Relaxed structures from a DFT study of Ti at the Σ7 (21-30)[0001] symmetric tilt grain boundary in hcp Ru

They can include metastable forms and reference structures, such as a clean host or a free molecule. Learned potentials proposed many of the starting structures, and made any amorphous part.

A slab (Ru107Ti, net moment 4 μB), relaxed in r2SCAN with the first 16 atoms held:
108
Lattice="4.2623 7.1544 0 -4.2623 7.1544 0 0 0 36.46" pbc="T T F"
Ru 1.067 2.347 16.278
Ru 1.067 9.502 16.278
Ru -1.064 6.462 17.182
Ru 3.198 6.462 17.182
Ru 1.067 4.999 17.436
Ru 1.067 12.153 17.436
Ru -1.064 8.826 17.639
Ru 3.198 8.826 17.639
Ru 1.067 2.718 18.807
Ru -1.064 4.32 18.838
Ru 1.067 9.873 18.807
Ru -1.064 11.473 18.838
Ru -3.195 7.293 19.244
Ru 1.067 7.293 19.244
Ru -1.064 8.841 20.022
Ru 3.198 8.842 20.022
Ru -1.064 4.443 6.503
Ru -1.064 11.597 6.503
Ru 1.067 2.882 6.757
Ru 1.067 10.037 6.757
Ru -1.064 6.93 7.323
Ru 3.198 6.93 7.323
Ru -3.195 5.443 7.581
Ru 1.067 5.443 7.581
Ru -1.064 2.341 8.143
Ru -1.064 9.496 8.143
Ru -3.195 8.003 8.432
Ru 1.067 8.004 8.432
Ru -1.064 4.934 9.028
Ru -1.064 12.088 9.028
Ru 1.067 3.41 9.303
Ru 1.067 10.565 9.303
Ru -1.064 7.469 9.899
Ru 3.198 7.469 9.899
Ru -3.195 5.951 10.221
Ru 1.067 5.951 10.221
Ru -1.064 2.875 10.799
Ru -1.064 10.03 10.799
Ru -3.195 8.494 11.066
Ru 1.067 8.494 11.066
Ru -1.064 5.438 11.723
Ru 3.198 5.438 11.723
Ru 1.067 3.908 11.99
Ru 1.067 11.062 11.99
Ru -1.064 7.979 12.538
Ru 3.198 7.979 12.538
Ru -3.195 6.455 12.91
Ru 1.067 6.455 12.911
Ru -1.064 3.386 13.449
Ru -1.064 10.541 13.45
Ru 1.067 1.854 13.683
Ru 1.067 9.008 13.683
Ru -1.064 5.929 14.391
Ru 3.198 5.928 14.391
Ru 1.067 4.403 14.684
Ru 1.067 11.557 14.684
Ru -1.064 8.488 15.116
Ru 3.198 8.488 15.116
Ru -3.195 6.971 15.552
Ru 1.067 6.971 15.552
Ru -1.064 3.916 16.168
Ru -1.064 11.071 16.168
Ru 1.068 4.813 20.319
Ru 1.066 11.967 20.32
Ru -1.064 6.302 20.595
Ru 3.198 6.301 20.597
Ru 1.066 2.235 21.375
Ru 1.068 9.39 21.375
Ru -1.064 3.783 21.549
Ru -1.064 10.936 21.556
Ru -3.194 6.844 22.089
Ru 1.065 6.844 22.089
Ru -1.064 8.36 22.528
Ru 3.198 8.362 22.528
Ru 1.067 4.296 23.028
Ru 1.067 11.451 23.028
Ru -1.064 5.833 23.303
Ru 3.198 5.837 23.306
Ru -3.195 8.879 23.976
Ru 1.067 8.879 23.976
Ru -1.064 3.267 24.234
Ru -1.064 10.422 24.221
Ru -3.195 6.337 24.782
Ru 1.066 6.337 24.782
Ru 3.198 7.867 25.14
Ru -1.064 7.86 25.153
Ru 1.07 3.782 25.702
Ru 1.064 10.936 25.702
Ru -1.064 5.301 25.961
Ru -1.064 12.459 25.964
Ru -3.192 8.415 26.619
Ru 1.064 8.415 26.619
Ru -1.064 2.779 26.924
Ru -1.064 9.927 26.884
Ru -3.186 5.829 27.431
Ru 1.058 5.829 27.431
Ru -1.064 7.347 27.794
Ru 3.198 7.341 27.754
Ru 1.094 3.271 28.386
Ru 1.04 10.425 28.386
Ru -1.064 4.811 28.669
Ru -1.064 12.014 28.672
Ru -3.257 7.738 29.191
Ru 1.128 7.737 29.191
Ru -1.064 2.231 29.449
Ti -1.064 9.316 29.438
Ru -3.195 5.507 29.955
Ru 1.067 5.507 29.955

A slab (Ru107Ti, net moment 3.6 μB), relaxed in r2SCAN with the first 16 atoms held:
108
Lattice="4.2623 7.1544 0 -4.2623 7.1544 0 0 0 36.46" pbc="T T F"
Ru 1.067 2.347 16.278
Ru 1.067 9.502 16.278
Ru -1.064 6.462 17.182
Ru 3.198 6.462 17.182
Ru 1.067 4.999 17.436
Ru 1.067 12.153 17.436
Ru -1.064 8.826 17.639
Ru 3.198 8.826 17.639
Ru 1.067 2.718 18.807
Ru -1.064 4.32 18.838
Ru 1.067 9.873 18.807
Ru -1.064 11.473 18.838
Ru -3.195 7.293 19.244
Ru 1.067 7.293 19.244
Ru -1.064 8.841 20.022
Ru 3.198 8.842 20.022
Ru -1.064 4.464 6.492
Ti -1.065 11.487 6.493
Ru 1.023 2.882 6.753
Ru 1.11 10.036 6.753
Ru -1.065 6.935 7.327
Ru 3.198 7.001 7.316
Ru -3.228 5.423 7.561
Ru 1.099 5.423 7.561
Ru -1.064 9.495 8.139
Ru -1.065 2.343 8.172
Ru -3.189 8.006 8.438
Ru 1.06 8.006 8.438
Ru -1.065 4.928 9.013
Ru -1.065 12.072 9.048
Ru 1.066 3.41 9.294
Ru 1.067 10.565 9.294
Ru -1.065 7.46 9.905
Ru 3.198 7.46 9.888
Ru -3.2 5.944 10.214
Ru 1.071 5.944 10.214
Ru -1.065 2.88 10.808
Ru -1.064 10.027 10.793
Ru -3.195 8.489 11.068
Ru 1.066 8.489 11.068
Ru -1.064 5.438 11.713
Ru 3.198 5.438 11.726
Ru 1.066 3.909 11.992
Ru 1.068 11.063 11.992
Ru -1.064 7.976 12.54
Ru 3.198 7.979 12.538
Ru -3.196 6.457 12.906
Ru 1.067 6.457 12.906
Ru -1.064 3.384 13.452
Ru -1.064 10.538 13.454
Ru 1.069 1.851 13.684
Ru 1.065 9.006 13.684
Ru -1.064 5.927 14.387
Ru 3.198 5.925 14.379
Ru 1.065 4.402 14.682
Ru 1.068 11.557 14.682
Ru -1.064 8.486 15.117
Ru 3.198 8.489 15.116
Ru -3.198 6.968 15.549
Ru 1.069 6.968 15.549
Ru -1.064 3.916 16.167
Ru -1.064 11.072 16.165
Ru 1.067 4.814 20.316
Ru 1.067 11.969 20.316
Ru -1.064 6.302 20.596
Ru 3.198 6.302 20.596
Ru 1.067 2.236 21.374
Ru 1.067 9.39 21.374
Ru -1.064 3.785 21.547
Ru -1.064 10.939 21.547
Ru -3.195 6.845 22.091
Ru 1.067 6.845 22.091
Ru -1.064 8.362 22.531
Ru 3.198 8.362 22.531
Ru 1.067 4.296 23.026
Ru 1.067 11.45 23.026
Ru -1.064 5.835 23.305
Ru 3.198 5.835 23.304
Ru -3.195 8.877 23.977
Ru 1.067 8.877 23.977
Ru -1.064 3.266 24.227
Ru -1.064 10.42 24.227
Ru -3.196 6.338 24.78
Ru 1.067 6.338 24.78
Ru -1.064 7.86 25.15
Ru 3.198 7.86 25.15
Ru 1.067 3.783 25.695
Ru 1.067 10.938 25.695
Ru -1.064 5.309 25.962
Ru -1.064 12.463 25.962
Ru -3.195 8.409 26.614
Ru 1.067 8.409 26.614
Ru -1.064 2.785 26.908
Ru -1.064 9.939 26.909
Ru -3.196 5.826 27.438
Ru 1.067 5.826 27.438
Ru -1.064 7.34 27.794
Ru 3.198 7.34 27.794
Ru 1.067 3.287 28.35
Ru 1.067 10.441 28.351
Ru -1.064 4.813 28.643
Ru -1.064 11.967 28.643
Ru -3.195 7.732 29.194
Ru 1.067 7.732 29.194
Ru -1.064 2.219 29.443
Ru -1.064 9.373 29.443
Ru -3.196 5.501 29.959
Ru 1.067 5.501 29.959

A slab (Ru107Ti, net moment 6.6 μB), relaxed in r2SCAN with the first 16 atoms held:
108
Lattice="4.2623 7.1544 0 -4.2623 7.1544 0 0 0 36.46" pbc="T T F"
Ru 1.067 2.347 16.278
Ru 1.067 9.502 16.278
Ru -1.064 6.462 17.182
Ru 3.198 6.462 17.182
Ru 1.067 4.999 17.436
Ru 1.067 12.153 17.436
Ru -1.064 8.826 17.639
Ru 3.198 8.826 17.639
Ru 1.067 2.718 18.807
Ru -1.064 4.32 18.838
Ru 1.067 9.873 18.807
Ru -1.064 11.473 18.838
Ru -3.195 7.293 19.244
Ru 1.067 7.293 19.244
Ru -1.064 8.841 20.022
Ru 3.198 8.842 20.022
Ru -1.064 4.418 6.497
Ru -1.065 11.546 6.51
Ru 1.066 2.882 6.766
Ru 1.068 10.036 6.766
Ti 3.198 7.012 7.23
Ru -1.064 6.921 7.329
Ru -3.205 5.448 7.584
Ru 1.076 5.449 7.584
Ru -1.064 2.369 8.146
Ru -1.064 9.487 8.133
Ru -3.206 7.995 8.419
Ru 1.078 7.995 8.419
Ru -1.064 4.942 9.041
Ru -1.064 12.103 9.047
Ru 1.074 3.414 9.308
Ru 1.06 10.568 9.308
Ru -1.064 7.452 9.893
Ru 3.198 7.454 9.916
Ru -3.202 5.95 10.216
Ru 1.073 5.95 10.216
Ru -1.064 2.875 10.8
Ru -1.064 10.033 10.798
Ru -3.195 8.492 11.066
Ru 1.066 8.492 11.066
Ru -1.064 5.442 11.721
Ru 3.198 5.438 11.717
Ru 1.066 3.909 11.991
Ru 1.068 11.063 11.991
Ru -1.064 7.982 12.535
Ru 3.198 7.982 12.542
Ru -3.195 6.457 12.911
Ru 1.066 6.457 12.911
Ru -1.064 3.389 13.454
Ru -1.064 10.539 13.451
Ru 1.067 1.855 13.682
Ru 1.067 9.009 13.682
Ru -1.064 5.928 14.392
Ru 3.198 5.929 14.397
Ru 1.068 4.404 14.686
Ru 1.066 11.558 14.686
Ru -1.064 8.491 15.115
Ru 3.198 8.488 15.111
Ru -3.193 6.971 15.551
Ru 1.065 6.971 15.551
Ru -1.064 3.916 16.166
Ru -1.064 11.07 16.166
Ru 1.067 4.814 20.317
Ru 1.067 11.969 20.317
Ru -1.064 6.302 20.596
Ru 3.198 6.302 20.596
Ru 1.067 2.235 21.374
Ru 1.067 9.39 21.374
Ru -1.064 3.785 21.547
Ru -1.064 10.939 21.547
Ru -3.195 6.845 22.092
Ru 1.067 6.845 22.092
Ru -1.064 8.362 22.531
Ru 3.198 8.362 22.531
Ru 1.067 4.296 23.027
Ru 1.067 11.45 23.027
Ru -1.064 5.835 23.305
Ru 3.198 5.835 23.305
Ru -3.196 8.877 23.978
Ru 1.067 8.877 23.978
Ru -1.064 3.266 24.227
Ru -1.064 10.42 24.228
Ru -3.196 6.338 24.78
Ru 1.067 6.338 24.78
Ru -1.064 7.86 25.15
Ru 3.198 7.86 25.151
Ru 1.067 3.783 25.695
Ru 1.067 10.938 25.695
Ru -1.064 5.309 25.962
Ru -1.064 12.463 25.962
Ru -3.195 8.409 26.614
Ru 1.067 8.409 26.614
Ru -1.064 2.785 26.909
Ru -1.064 9.939 26.909
Ru -3.195 5.826 27.438
Ru 1.067 5.826 27.438
Ru -1.064 7.34 27.795
Ru 3.198 7.34 27.794
Ru 1.067 3.287 28.351
Ru 1.067 10.441 28.351
Ru -1.064 4.813 28.643
Ru -1.064 11.967 28.643
Ru -3.195 7.731 29.194
Ru 1.067 7.731 29.194
Ru -1.064 2.219 29.444
Ru -1.064 9.374 29.444
Ru -3.195 5.501 29.959
Ru 1.066 5.501 29.959
